Relaxed surfaces of Al4C3 (R-3m)

Miller indices refer to the conventional cell with roughly a = 3.3 Å, c = 25.0 Å. A slab's termination, or an adsorbate's site, needn't be the most stable one. Unless it was free, the lattice is the bulk crystal's, which may come from another functional.

A (11-20) slab (28 Al and 21 C atoms), relaxed in r2SCAN+rVV10:
49
Lattice="5.7942 0 0 1.9314 8.3603 0 0 0 23.9558" pbc="T T F"
C 1.881 2.939 6.894
C 5.845 5.421 6.894
Al 5.787 3.426 6.982
Al 1.939 4.934 6.982
Al 1.64 1.056 7.159
Al 6.085 7.305 7.159
C 0 0 7.262
C 2.897 0 8.65
C 4.805 2.955 8.592
Al 2.882 3.23 8.616
Al 4.843 5.131 8.616
C 2.921 5.405 8.592
Al 4.831 1.019 8.662
Al 2.895 7.342 8.662
Al 1.912 0.979 10.335
C 1.922 2.913 10.301
Al 5.786 3.282 10.294
Al 1.94 5.078 10.294
C 5.804 5.447 10.301
Al 5.814 7.381 10.335
C 0 0 10.374
C 2.897 0 11.978
Al 4.862 0.995 11.978
C 4.826 2.931 11.978
Al 2.894 3.256 11.978
Al 4.831 5.105 11.978
C 2.9 5.43 11.978
Al 2.864 7.365 11.978
C 0 0 13.582
Al 1.912 0.979 13.621
Al 5.814 7.381 13.621
C 1.922 2.913 13.654
Al 5.786 3.282 13.662
Al 1.94 5.078 13.662
C 5.804 5.447 13.654
C 2.897 0 15.306
Al 4.831 1.019 15.294
Al 2.882 3.23 15.339
Al 4.843 5.131 15.339
Al 2.895 7.342 15.294
C 4.805 2.955 15.364
C 2.921 5.405 15.364
C 0 0 16.693
Al 1.64 1.056 16.797
Al 6.085 7.305 16.797
Al 5.787 3.426 16.974
Al 1.939 4.934 16.974
C 1.881 2.939 17.062
C 5.845 5.421 17.062

A (11-20) slab (40 Al and 30 C atoms), relaxed in r2SCAN+rVV10 with the first 28 atoms held:
70
Lattice="5.7942 0 0 1.9314 8.3603 0 0 0 28.9737" pbc="T T F"
C 2.897 0 11.978
Al 4.828 0.999 11.978
C 4.828 2.924 11.978
Al 2.897 3.258 11.978
Al 4.828 5.102 11.978
C 2.897 5.436 11.978
Al 2.897 7.361 11.978
C 0 0 13.651
Al 1.931 0.999 13.651
C 1.931 2.924 13.651
Al 5.794 3.258 13.651
Al 1.931 5.102 13.651
C 5.794 5.436 13.651
Al 5.794 7.361 13.651
C 2.897 0 15.323
Al 4.828 0.999 15.323
C 4.828 2.924 15.323
Al 2.897 3.258 15.323
Al 4.828 5.102 15.323
C 2.897 5.436 15.323
Al 2.897 7.361 15.323
C 0 0 16.996
Al 1.931 0.999 16.996
C 1.931 2.924 16.996
Al 5.794 3.258 16.996
Al 1.931 5.102 16.996
C 5.794 5.436 16.996
Al 5.794 7.361 16.996
C 1.88 2.939 6.896
C 5.845 5.422 6.896
Al 5.787 3.426 6.982
Al 1.939 4.934 6.982
Al 1.64 1.056 7.172
Al 6.085 7.304 7.172
C 0 0 7.283
C 4.805 2.956 8.592
Al 2.882 3.233 8.618
Al 4.843 5.127 8.618
C 2.921 5.404 8.592
C 2.897 0 8.658
Al 4.825 1.022 8.671
Al 2.9 7.338 8.671
Al 1.911 0.984 10.343
C 1.923 2.916 10.302
Al 5.786 3.28 10.297
Al 1.94 5.08 10.297
C 5.803 5.444 10.302
Al 5.815 7.376 10.343
C 0 0 10.404
C 2.897 0 18.569
Al 4.808 0.984 18.631
Al 2.918 7.376 18.631
C 4.82 2.916 18.672
Al 2.889 3.28 18.677
Al 4.837 5.08 18.677
C 2.906 5.444 18.672
C 0 0 20.315
Al 1.928 1.022 20.302
Al 5.797 7.338 20.302
C 1.908 2.956 20.381
Al 5.779 3.233 20.355
Al 1.946 5.127 20.355
C 5.818 5.404 20.381
C 2.897 0 21.69
Al 4.537 1.056 21.802
Al 3.188 7.304 21.802
Al 2.89 3.426 21.992
Al 4.836 4.934 21.992
C 4.778 2.939 22.078
C 2.948 5.422 22.078
